Relaxed structures: amorphous SiO2/HfO2 with an oxide layer of 75% Ac and 25% Zr

Each slab has the added oxide between SiO2 below and HfO2 above. Learned potentials melted, quenched and relaxed it. DFT then relaxed only its middle, for up to 12 steps.

A slab (Ac6Hf24O109Si24Zr2), relaxed in r2SCAN:
165
Lattice="10.5 0 0 0 10.5 0 0 0 30" pbc="T T F"
O 7.592 0.254 5.36
O 5.003 0.852 5.35
O 8.409 8.034 5.365
O 2.281 0.068 5.636
O 10.147 10.115 5.586
O 7.334 5.437 5.737
O 4.732 4.597 5.8
O 6.743 2.852 5.905
Si 8.635 9.6 5.887
Si 6.46 1.243 6.02
Si 3.574 0.929 6.148
O 3.147 2.494 6.103
O 2.041 4.934 6.074
O 9.927 5.965 6.17
Si 8.407 6.592 6.196
Si 6.264 4.363 6.355
Si 3.355 4.049 6.488
Si 0.918 10.482 6.534
Si 0.693 5.272 6.941
O 0.814 1.424 7.257
O 8.428 9.501 7.497
O 3.861 0.274 7.624
O 6.341 0.931 7.613
O 0.218 3.897 7.606
O 7.872 6.981 7.688
O 0.94 9.397 7.738
O 5.873 8.886 7.804
O 6.105 4.55 7.987
O 3.555 4.084 8.114
O 1.153 6.205 8.169
Si 7.405 8.448 8.192
Si 0.314 2.493 8.347
Si 5.293 10.36 8.265
O 9.287 2.164 8.74
Si 4.897 4.13 9.027
Si 0.908 9.197 9.333
O 1.231 2.64 9.671
O 5.226 2.724 9.745
O 9.789 5.435 9.652
Si 0.647 6.309 9.663
O 0.132 7.844 9.818
O 7.548 8.707 9.786
O 5.155 0.08 9.857
O 4.563 5.351 10.077
O 2.359 9.24 10.119
Si 8.531 2.255 10.203
O 7.338 1.21 10.268
O 7.864 3.75 10.254
O 0.29 10.394 10.286
Si 5.753 1.425 10.599
Si 8.556 5.128 10.622
O 7.408 6.294 10.63
O 1.841 5.896 10.661
Si 1.919 2.633 11.14
Si 7.569 7.801 11.066
O 3.149 3.644 11.213
Si 3.319 5.269 11.156
Si 1.639 10.191 11.303
O 2.381 1.117 11.498
O 9.3 2.091 11.642
O 9.257 5.201 12.036
O 5.522 1.499 12.178
O 0.976 3.182 12.334
O 7.74 8.373 12.47
O 3.598 5.954 12.551
O 1.316 9.381 12.624
Si 10.165 2.497 12.985
Si 8.97 5.168 13.621
Ac 2.177 7.43 13.806
O 10.421 1.282 13.959
O 9.501 3.638 13.986
O 7.413 5.219 13.969
O 10.044 6.287 14.121
Ac 9.011 9.838 14.074
Ac 5.637 1.932 14.477
O 4.383 8.151 14.702
O 7.714 1.296 14.96
O 0.341 8.814 15.285
O 8.234 7.963 15.66
Ac 6.38 6.454 15.766
O 5.107 0.04 15.919
O 1.596 6.341 16.032
Si 4.369 9.075 16.026
Hf 9.836 6.872 16.07
Ac 9.041 2.815 16.442
O 8.766 5.28 16.457
O 2.85 9.478 16.476
O 4.303 4.772 16.778
Hf 0.975 9.553 16.993
O 5.076 8.113 17.151
O 10.374 0.699 17.31
O 6.454 2.958 17.428
Zr 2.405 5.3 17.433
O 0.933 3.923 17.684
O 0.076 7.923 17.684
Ac 5.316 0.705 18.46
Zr 5.414 4.28 18.51
O 6.504 6.094 18.676
O 3.857 6.006 19.025
O 6.592 9.263 19.025
O 9.148 2.592 19.084
O 4.055 2.827 19.071
O 1.319 6.036 19.134
O 3.934 9.314 19.157
Hf 5.276 7.725 19.263
O 1.271 9.801 19.279
Hf 10.297 0.791 19.381
O 9.325 5.955 19.361
O 9.242 9.47 19.405
Hf 0.107 4.247 19.546
Hf 10.442 7.726 19.695
O 1.185 2.109 19.877
O 6.724 4.082 20.302
O 6.794 0.898 20.478
Hf 7.75 5.906 20.608
Hf 2.898 2.693 20.741
Hf 2.705 6.023 20.746
Hf 2.756 9.412 20.692
Hf 7.72 9.441 20.677
Hf 7.914 2.52 20.781
O 6.642 7.593 20.85
O 1.512 4.329 20.94
O 1.474 7.773 20.979
O 3.621 0.779 21.122
O 4.008 7.733 21.139
O 9.293 0.855 21.204
O 9.186 4.222 21.221
O 9.11 7.728 21.236
O 3.988 4.384 21.254
O 2.762 2.526 22.849
O 2.758 9.521 22.849
O 8.011 2.53 22.86
O 2.759 6.03 22.853
O 8.007 6.032 22.866
O 8.005 9.525 22.862
O 5.291 2.526 23.05
O 5.289 6.026 23.047
O 0.038 2.527 23.054
O 0.036 6.027 23.054
O 0.034 9.523 23.058
O 5.287 9.523 23.055
Hf 4.177 0.774 23.332
Hf 9.426 0.775 23.344
Hf 4.175 4.275 23.332
Hf 9.423 4.276 23.347
Hf 4.172 7.774 23.335
Hf 9.419 7.775 23.348
Hf 1.516 2.523 24.437
Hf 6.761 2.524 24.444
Hf 1.51 6.024 24.44
Hf 6.755 6.025 24.447
Hf 1.514 9.521 24.439
Hf 6.759 9.523 24.447
O 2.809 0.772 24.803
O 8.056 0.777 24.815
O 2.809 4.271 24.806
O 8.055 4.272 24.821
O 2.809 7.777 24.813
O 8.055 7.779 24.826
O 0.369 0.775 24.866
O 5.613 0.776 24.866
O 0.368 4.277 24.868
O 5.612 4.277 24.863
O 0.366 7.772 24.87
O 5.612 7.771 24.866

A slab (Ac6Hf24O109Si24Zr2), relaxed in r2SCAN:
165
Lattice="10.5 0 0 0 10.5 0 0 0 30" pbc="T T F"
O 1.678 7.81 5.282
O 2.26 10.498 5.515
O 1.025 2.388 5.725
O 9.948 6.637 5.747
O 1.518 5.007 5.78
O 4.038 8.484 5.934
Si 2.509 8.99 6.04
O 7.526 5.428 6.053
Si 1.042 6.544 6.064
Si 2.102 1.363 6.39
O 3.497 2.172 6.38
O 5.216 6.1 6.415
O 5.687 0.768 6.54
O 5.747 3.474 6.455
Si 0.705 3.779 6.5
O 9.637 4.157 6.473
Si 9.001 5.64 6.602
Si 6.244 4.941 6.901
Si 4.938 7.596 6.943
Si 4.978 2.168 6.995
O 6.199 8.6 7.215
O 2.074 9.091 7.593
O 1.365 6.654 7.663
Si 6.011 10.142 7.681
O 1.629 1.094 7.939
O 0.963 3.523 8.102
O 8.922 6.267 8.094
O 7.383 0.137 8.349
O 4.189 7.248 8.311
O 9.574 1.588 8.398
O 6.573 4.87 8.508
O 4.911 2.234 8.638
Si 1.471 7.997 8.588
Si 0.591 2.062 8.742
O 4.709 10.22 8.707
O 10.448 8.305 9.015
Si 8.236 1.189 9.217
Si 9.167 7.309 9.328
O 7.381 2.525 9.4
Si 4.589 1.012 9.685
O 7.746 8.062 9.693
Si 6.787 3.942 9.838
Si 3.9 7.179 9.877
O 2.406 7.908 9.957
O 3.14 0.992 10.336
O 0.875 2.105 10.323
O 3.693 5.73 10.508
O 8.717 0.523 10.575
O 5.124 7.932 10.626
O 5.455 3.844 10.734
O 9.558 6.539 10.719
O 7.937 4.524 10.807
O 5.625 0.929 10.919
Si 6.72 8.039 10.982
Si 2.209 1.968 11.259
O 2.94 3.407 11.443
Si 4.158 4.489 11.471
Si 8.451 5.79 11.662
O 7.171 6.774 11.873
O 6.814 9.344 11.899
Si 8.971 0.932 12.107
Si 6.192 0.279 12.294
O 9.64 2.311 12.485
O 1.983 1.211 12.637
O 9.772 10.133 12.661
O 7.454 1.193 12.767
O 4.5 4.951 12.954
Ac 2.034 9.179 12.967
O 8.999 5.298 13.08
O 5.047 0.137 13.411
Zr 8.581 3.41 13.874
O 2.678 7.181 14.013
O 0.023 8.297 14.254
Si 9.715 9.71 14.269
Zr 3.842 5.771 14.719
O 8.191 9.818 14.716
O 0.238 0.201 15.028
Si 4.543 0.222 14.999
Ac 1.769 2.218 15.033
O 10.094 3.454 14.996
O 3.089 9.973 14.972
Ac 0.236 5.936 15.111
O 7.13 3.302 15.156
O 2.366 4.621 15.204
O 4.256 1.709 15.547
O 5.624 10.071 16.036
O 8.63 5.336 16.343
O 4.995 6.098 16.299
Hf 7.63 10.245 16.6
Ac 1.274 9.318 16.92
Hf 7.69 3.807 17.048
O 7.98 1.608 17.078
O 0.525 7.043 17.148
O 1.758 1.558 17.325
O 9.028 9.086 17.266
O 3.014 7.507 17.515
Ac 4.711 1.198 18.045
Hf 4.587 6.524 18.23
Ac 8.481 6.892 18.244
O 6.596 5.022 18.398
O 9.042 3.384 18.556
O 3.096 5.066 18.674
O 6.887 10.39 18.676
O 2.853 10.225 18.767
Hf 1.593 6.554 18.882
O 10.325 5.587 19.02
O 6.011 7.781 19.038
O 10.114 0.543 19.087
O 6.388 2.543 19.154
Hf 1.549 1.391 19.259
Hf 8.229 1.565 19.275
O 0.943 8.359 19.629
O 3.39 2.296 19.713
O 3.405 7.334 19.983
O 1.043 3.009 20.272
O 8.488 8.244 20.288
Hf 6.658 9.201 20.305
Hf 2.968 4.1 20.442
Hf 6.703 4.16 20.362
Hf 9.923 4.208 20.369
Hf 3.009 9.16 20.445
Hf 9.999 9.516 20.456
O 8.339 2.844 20.844
O 4.853 4.916 20.84
O 8.228 5.421 20.846
O 4.819 10.104 20.757
O 8.224 0.168 20.9
O 1.422 5.437 20.912
O 1.384 0.049 20.951
O 3.061 9.372 22.543
O 6.559 9.375 22.544
O 10.062 9.378 22.542
O 3.059 4.122 22.555
O 6.562 4.122 22.556
O 10.062 4.124 22.558
O 3.06 1.399 22.738
O 6.561 1.399 22.742
O 10.061 1.403 22.74
O 3.061 6.646 22.749
O 6.562 6.647 22.748
O 10.062 6.649 22.738
Hf 1.31 0.284 23.026
Hf 4.809 0.283 23.024
Hf 8.311 0.285 23.025
Hf 1.31 5.532 23.038
Hf 4.811 5.532 23.04
Hf 8.312 5.532 23.04
Hf 3.061 2.865 24.134
Hf 6.561 2.864 24.136
Hf 10.061 2.865 24.138
Hf 3.061 8.121 24.131
Hf 6.562 8.121 24.13
Hf 10.062 8.12 24.125
O 1.312 4.158 24.51
O 4.809 4.158 24.509
O 8.31 4.158 24.512
O 1.31 9.411 24.496
O 4.809 9.412 24.497
O 8.307 9.411 24.494
O 1.311 1.715 24.556
O 4.809 1.716 24.554
O 8.311 1.716 24.558
O 1.306 6.971 24.56
O 4.811 6.971 24.563
O 8.315 6.972 24.56

A slab (Ac6Hf24O109Si24Zr2), relaxed in r2SCAN:
165
Lattice="10.5 0 0 0 10.5 0 0 0 30" pbc="T T F"
O 5.72 2.302 5.529
O 0.426 2.668 5.464
O 3.056 2.138 5.586
O 8.345 2.953 5.617
O 6.562 4.777 6.095
Si 6.883 3.196 6.224
Si 9.728 3.36 6.325
Si 4.426 1.811 6.377
Si 1.737 2.535 6.42
O 10.031 4.957 6.45
O 4.343 6.039 6.419
O 3.531 8.483 6.497
O 1.696 6.511 6.598
O 4.562 0.267 6.754
Si 3.181 6.99 6.999
Si 5.746 5.693 7.144
O 1.871 3.975 7.189
Si 0.891 5.282 7.29
O 1.403 1.349 7.496
O 6.633 6.939 7.632
Si 4.098 9.515 7.62
O 4.299 2.592 7.8
O 6.863 2.815 7.819
O 9.836 2.84 7.879
O 9.449 0.381 8.354
Si 0.095 1.511 8.452
O 5.412 4.876 8.505
O 5.341 8.984 8.509
Si 5.512 3.273 8.619
O 3.284 7.019 8.634
O 7.892 8.933 8.681
O 0.522 5.616 8.828
Si 6.588 8.017 8.836
O 2.936 9.624 8.772
Si 2.597 8.244 9.513
Si 8.522 10.181 9.478
O 1.006 8.06 9.648
O 7.474 0.843 9.877
O 0.488 1.72 10.007
Si 0.318 6.628 10.043
O 5.619 2.69 10.135
O 6.249 7.445 10.318
O 9.338 6.632 10.555
O 5.197 0.102 10.751
Si 6.251 1.331 10.774
O 2.729 0.815 10.93
O 9.148 9.659 10.883
O 2.236 3.436 11.005
O 3.229 8.641 10.982
Si 1.589 1.931 11.186
O 1.386 6.112 11.216
Si 3.772 10.19 11.352
Si 6.254 7.14 11.925
Si 1.873 4.707 11.953
O 6.648 5.59 12.24
O 6.698 1.579 12.318
Si 8.888 9.054 12.374
O 7.557 8.052 12.483
O 1.042 1.722 12.68
Ac 9.039 5.735 12.722
O 0.561 4.293 12.798
O 3.053 5.248 12.873
O 4.974 7.382 12.874
O 3.905 10.005 12.939
O 10.099 8.179 12.958
Ac 2.415 7.853 13.392
O 8.459 10.313 13.352
Si 7.776 1.29 13.536
O 8.856 2.468 13.605
Ac 5.031 5.071 14.194
Zr 0.32 2.751 14.264
Zr 4.756 0.055 14.702
O 4.068 1.84 14.688
O 6.808 1.194 14.877
O 9.943 4.875 15.045
O 7.508 5.69 14.997
O 3.26 6.6 15.35
O 3.185 9.421 15.418
O 0.71 1.07 15.453
O 1.677 3.724 15.514
O 5.729 8.958 15.727
O 0.434 7.98 15.767
Si 8.556 4.782 15.853
O 8.286 3.233 16.11
Ac 7.719 7.969 16.305
Hf 0.407 9.819 16.428
O 5.426 3.811 16.494
Hf 4.079 7.965 16.615
Ac 2.879 2.117 16.667
Hf 6.659 2.292 16.699
Ac 1.174 5.78 16.764
O 8.997 10.216 16.903
O 5.079 0.906 17.058
O 5.636 6.631 17.093
O 8.757 5.639 17.258
O 1.924 10.302 17.643
O 2.908 7.024 18.072
O 7.246 1.187 18.449
Hf 5.507 5.119 18.404
O 4.149 9.129 18.366
O 7.073 3.752 18.47
O 9.992 3.909 18.524
O 3.747 4.029 18.505
O 10.397 8.982 18.531
O 7.096 9.093 18.636
Hf 5.476 0.017 18.836
Si 8.821 5.119 18.948
Hf 8.886 10.39 18.965
Si 1.776 0.18 19.192
O 0.37 1.024 19.277
O 7.43 6.074 19.311
O 2.978 1.25 19.367
O 9.895 6.271 19.439
O 5.107 6.696 19.89
Hf 3.477 7.84 19.886
Hf 7.067 2.621 20.149
Hf 10.407 2.845 20.135
O 5.339 1.552 20.17
Hf 3.673 2.968 20.173
Hf 0.191 7.842 20.164
Hf 6.832 7.804 20.2
O 8.764 1.5 20.387
O 1.868 9.527 20.366
O 1.858 6.911 20.507
O 1.752 3.624 20.587
O 5.405 4.062 20.601
O 8.707 4.15 20.551
O 8.768 9.028 20.592
O 5.332 9.228 20.619
O 0.042 2.871 22.266
O 3.544 2.871 22.262
O 7.052 2.869 22.266
O 0.042 8.123 22.255
O 3.543 8.123 22.256
O 7.047 8.118 22.258
O 0.042 0.15 22.449
O 7.045 0.146 22.447
O 3.546 0.149 22.452
O 0.04 5.397 22.457
O 3.542 5.396 22.459
O 7.044 5.396 22.458
Hf 1.79 4.282 22.748
Hf 5.293 4.284 22.75
Hf 1.792 9.535 22.736
Hf 5.294 9.533 22.739
Hf 8.793 9.529 22.735
Hf 8.792 4.279 22.753
Hf 0.042 1.614 23.845
Hf 3.545 1.618 23.844
Hf 7.045 1.611 23.845
Hf 0.041 6.87 23.841
Hf 3.54 6.871 23.842
Hf 7.043 6.869 23.844
O 1.794 2.909 24.219
O 5.292 2.91 24.219
O 8.793 2.906 24.227
O 1.789 8.163 24.208
O 5.289 8.164 24.214
O 8.793 8.161 24.214
O 1.793 0.468 24.264
O 5.297 0.468 24.268
O 8.791 0.463 24.265
O 1.79 5.721 24.272
O 5.292 5.724 24.271
O 8.79 5.72 24.275

A slab (Ac6Hf24O109Si24Zr2), relaxed in r2SCAN:
165
Lattice="10.5 0 0 0 10.5 0 0 0 30" pbc="T T F"
O 8.34 2.939 5.284
O 9.342 5.638 5.523
O 2.795 9.296 5.714
O 0.24 7.899 5.847
O 4.373 0.968 5.872
O 0.444 3.66 5.882
Si 9.357 4.074 5.97
O 2.63 5.498 5.988
O 7.881 7.636 6.244
O 5.598 9.187 6.294
O 5.832 3.13 6.412
Si 9.432 7.019 6.391
Si 4.148 9.952 6.419
O 2.979 3.093 6.489
Si 1.805 4.212 6.614
O 5.072 6.774 6.582
Si 1.552 8.604 6.587
Si 4.413 2.364 6.72
Si 7.42 2.819 6.692
Si 6.339 7.835 6.858
Si 3.541 6.37 7.037
O 8.438 3.956 7.368
O 2.469 7.542 7.451
O 0.802 9.751 7.45
O 7.462 1.465 7.625
O 9.897 6.681 7.931
O 3.784 10.035 8.012
O 1.189 4.68 8.07
O 4.423 2.023 8.309
O 3.766 5.393 8.311
O 6.7 7.83 8.436
Si 0.62 0.262 8.69
O 9.77 1.144 8.676
O 1.883 1.278 8.69
Si 3.447 0.871 8.873
Si 0.252 5.694 8.931
Si 8.202 1.289 9.08
O 5.954 5.589 9.739
Si 4.361 5.284 9.789
O 1.188 6.697 9.836
O 7.809 2.688 9.859
Si 6.652 7.099 9.895
O 9.863 4.856 9.98
O 0.518 9.815 9.997
O 7.748 0.189 10.199
O 3.751 0.555 10.423
O 8.178 6.786 10.402
O 3.799 3.947 10.5
O 3.743 6.464 10.667
O 2.739 8.699 10.849
Si 2.343 7.145 10.868
O 5.953 7.96 11.009
Si 8.928 5.554 11.104
Si 7.295 3.077 11.338
Si 0.363 9.943 11.588
Si 3.214 10.065 11.573
O 5.742 2.985 11.721
Si 8.061 0.375 11.824
O 7.881 4.51 11.752
O 9.678 0.438 11.927
Si 4.209 3.546 12.037
O 1.745 0.058 12.201
O 10.434 8.555 12.303
O 7.791 1.919 12.369
O 9.799 6.026 12.373
O 1.855 6.756 12.373
O 3.503 2.282 12.724
O 4.194 9.914 12.822
O 7.21 9.975 12.808
Si 0.374 7.094 12.903
O 4.336 4.773 13.074
Ac 5.729 7.965 13.302
Ac 5.556 1.355 13.965
O 0.328 7.261 14.484
Ac 2.16 1.008 14.707
O 1.078 3.226 14.678
O 7.853 8.017 14.682
O 10.371 0.135 14.797
Zr 9.67 8.873 15.016
O 3.965 7.155 15.092
Ac 3.2 4.71 15.192
O 3.974 2.505 15.449
O 4.319 10.142 15.726
O 6.808 2.045 16.023
O 8.504 4.046 16.103
Hf 10.4 3.136 16.167
Ac 7.902 6.579 16.586
Hf 3.932 8.423 16.574
Si 7.099 3.474 16.699
O 5.988 4.683 16.716
O 9.746 8.277 16.895
O 0.828 1.593 17.014
O 0.85 4.562 17.046
O 5.84 7.919 17.045
O 2.047 8.297 17.376
Ac 5.703 0.976 18.004
O 7.112 3.219 18.344
O 9.628 2.929 18.632
O 9.584 6.338 18.648
Hf 0.507 8.032 18.581
O 4.381 9.487 18.625
O 7.258 9.587 18.613
O 4.446 3.052 18.72
O 4.426 6.413 18.806
O 6.987 6.34 18.858
Zr 0.47 1.325 18.979
Hf 0.325 4.67 18.996
Hf 5.648 4.7 19.046
O 10.187 9.934 18.963
Hf 5.923 8.109 19.09
O 1.588 6.136 19.307
O 2.333 0.893 19.572
O 1.503 3.233 19.776
O 7.313 1.144 20.139
O 2.016 8.405 20.163
Hf 8.477 9.867 20.223
Hf 3.335 2.714 20.307
Hf 8.27 2.856 20.257
Hf 3.173 6.602 20.337
Hf 3.341 9.847 20.33
Hf 8.396 6.425 20.369
O 7.031 4.503 20.545
O 4.206 4.663 20.73
O 9.762 8.032 20.698
O 7.265 8.148 20.659
O 4.498 1.087 20.815
O 9.78 1.246 20.769
O 9.674 4.667 20.758
O 4.557 8.132 20.815
O 3.305 2.883 22.44
O 8.556 2.882 22.43
O 3.306 6.381 22.441
O 8.557 6.382 22.43
O 3.305 9.884 22.441
O 8.556 9.883 22.431
O 0.583 2.879 22.631
O 5.831 2.878 22.636
O 0.584 6.38 22.629
O 5.831 6.377 22.634
O 0.582 9.878 22.632
O 5.831 9.878 22.636
Hf 4.718 1.129 22.927
Hf 9.97 1.129 22.916
Hf 4.718 4.628 22.927
Hf 9.97 4.629 22.915
Hf 4.719 8.128 22.926
Hf 9.97 8.128 22.915
Hf 2.053 2.878 24.023
Hf 7.307 2.877 24.017
Hf 2.052 6.378 24.023
Hf 7.306 6.377 24.016
Hf 2.053 9.877 24.023
Hf 7.307 9.877 24.017
O 0.906 1.128 24.443
O 3.347 1.131 24.4
O 6.16 1.127 24.448
O 8.6 1.131 24.388
O 0.906 4.629 24.445
O 3.347 4.628 24.399
O 6.16 4.628 24.448
O 8.6 4.63 24.386
O 0.905 8.127 24.445
O 3.348 8.13 24.397
O 6.159 8.127 24.448
O 8.599 8.13 24.385

A slab (Ac6Hf24O109Si24Zr2), relaxed in r2SCAN:
165
Lattice="10.5 0 0 0 10.5 0 0 0 30" pbc="T T F"
O 6.88 1.986 5.381
O 9.453 3.037 5.371
O 0.9 5.006 5.475
O 8.8 5.603 5.596
O 7.811 8.13 5.617
O 8.746 0.333 5.754
O 3.539 5.602 5.773
O 6.226 5.941 5.875
O 4.389 0.881 6.034
Si 8.409 1.913 5.957
Si 9.922 4.499 5.991
O 1.839 7.519 5.985
O 4.967 3.49 6.08
Si 2.026 5.938 6.238
Si 7.684 6.596 6.218
Si 5.539 1.998 6.304
O 10.185 8.838 6.304
O 2.057 10.131 6.286
Si 4.941 5.082 6.391
Si 8.664 9.329 6.365
Si 1.22 8.806 6.728
Si 3.386 0.126 7.075
O 8.416 2.32 7.528
O 10.035 4.465 7.62
O 5.978 1.661 7.85
O 1.813 5.718 7.839
O 7.998 6.759 7.832
O 3.985 9.291 7.761
O 8.048 9.364 7.885
O 4.933 5.23 7.995
O 3.024 1.074 8.319
O 1.264 8.725 8.35
O 1.68 3.224 8.417
Si 0.859 4.606 8.534
O 5.887 7.891 8.544
Si 7.259 2.281 8.644
Si 7.469 8.053 8.684
Si 4.512 8.521 9.062
Si 2.725 2.338 9.264
O 6.713 3.676 9.28
Si 5.214 4.318 9.293
O 4.132 3.132 9.503
O 3.56 7.305 9.475
O 10.011 10.061 9.687
O 7.842 1.306 9.841
Si 0.712 8.983 9.828
O 0.364 4.966 10.048
O 7.776 8.148 10.236
O 4.713 9.494 10.338
O 0.361 7.5 10.366
Si 9.071 0.511 10.632
O 5.045 5.308 10.57
O 2.129 2.015 10.718
Si 3.872 6.405 10.769
O 1.811 9.545 10.882
Si 0.926 6.145 11.037
O 2.491 5.725 11.119
O 10.021 1.668 11.241
Si 7.758 8.554 11.843
O 8.538 10.022 11.801
Si 0.975 2.023 11.918
Si 4.768 9 11.89
O 4.387 7.388 11.953
O 6.268 9.085 12.383
Si 2.004 9.784 12.491
O 0.523 6.268 12.588
Ac 5.31 2.433 12.746
O 8.137 7.282 12.67
O 3.634 9.78 12.725
O 0.883 3.319 12.794
O 1.464 0.757 12.863
O 6.861 4.122 12.973
O 1.267 8.658 13.345
Ac 9.073 4.835 13.383
Ac 5.554 5.976 14.037
Si 1.006 7.155 13.967
O 4.188 3.986 14.054
O 5.667 0.913 14.248
O 2.371 6.543 14.521
O 10.261 7.037 14.958
O 7.643 5.912 15.166
Ac 2.117 3.297 15.276
O 10.126 4.118 15.341
O 4.794 7.604 15.767
Ac 5.276 10.379 16.243
Zr 8.861 6.566 16.482
Zr 3.087 6.941 16.502
O 3.529 1.426 16.68
O 0.939 1.781 16.927
O 2.394 5.034 16.947
Ac 9.289 2.725 17.005
O 1.95 8.378 16.998
O 7.107 1.377 17.171
O 8.008 8.094 17.395
O 8.34 5.096 17.739
Hf 2.341 1.244 18.24
O 3.388 9.959 18.637
O 3.392 6.779 18.662
O 0.334 3.745 18.773
O 2.931 3.115 18.9
O 0.699 6.694 18.894
O 5.88 10.077 18.868
O 5.769 3.249 19.011
Hf 2.031 4.941 18.956
O 0.831 10.179 18.962
Hf 6.907 1.41 19.108
O 6.26 6.655 19.106
Hf 2.023 8.47 19.057
Hf 7.231 8.551 19.207
Hf 7.139 4.775 19.366
O 8.341 0.02 19.54
O 8.318 2.842 19.478
O 8.814 8.188 20.316
Hf 4.638 6.69 20.444
O 3.343 1.293 20.465
Hf 4.345 3.101 20.468
Hf 9.985 3.37 20.5
O 3.444 4.991 20.5
Hf 4.479 10.126 20.457
Hf 10.052 10.124 20.46
O 8.722 5.143 20.553
Hf 10.075 6.663 20.551
O 3.412 8.376 20.658
O 5.858 1.399 20.938
O 0.243 1.499 20.913
O 0.758 8.43 20.945
O 5.968 8.466 20.944
O 5.914 4.946 21.02
O 0.793 4.955 20.987
O 4.746 3.196 22.627
O 9.995 3.191 22.618
O 4.746 6.696 22.625
O 9.994 6.695 22.618
O 4.747 10.199 22.626
O 9.996 10.196 22.622
O 2.026 3.198 22.814
O 7.275 3.199 22.82
O 2.025 6.696 22.818
O 7.275 6.7 22.826
O 2.026 10.195 22.817
O 7.276 10.201 22.82
Hf 0.911 1.446 23.099
Hf 6.16 1.449 23.109
Hf 0.913 4.945 23.1
Hf 6.163 4.948 23.11
Hf 0.913 8.446 23.102
Hf 6.164 8.45 23.108
Hf 3.497 3.196 24.209
Hf 8.751 3.196 24.207
Hf 3.499 6.695 24.21
Hf 8.753 6.696 24.21
Hf 3.499 10.196 24.209
Hf 8.75 10.198 24.209
O 2.354 1.448 24.625
O 4.796 1.446 24.586
O 7.605 1.449 24.634
O 10.048 1.447 24.578
O 2.354 4.946 24.631
O 4.797 4.947 24.585
O 7.607 4.947 24.636
O 10.049 4.944 24.575
O 2.354 8.447 24.632
O 4.797 8.446 24.582
O 10.049 8.441 24.578
O 7.607 8.452 24.636
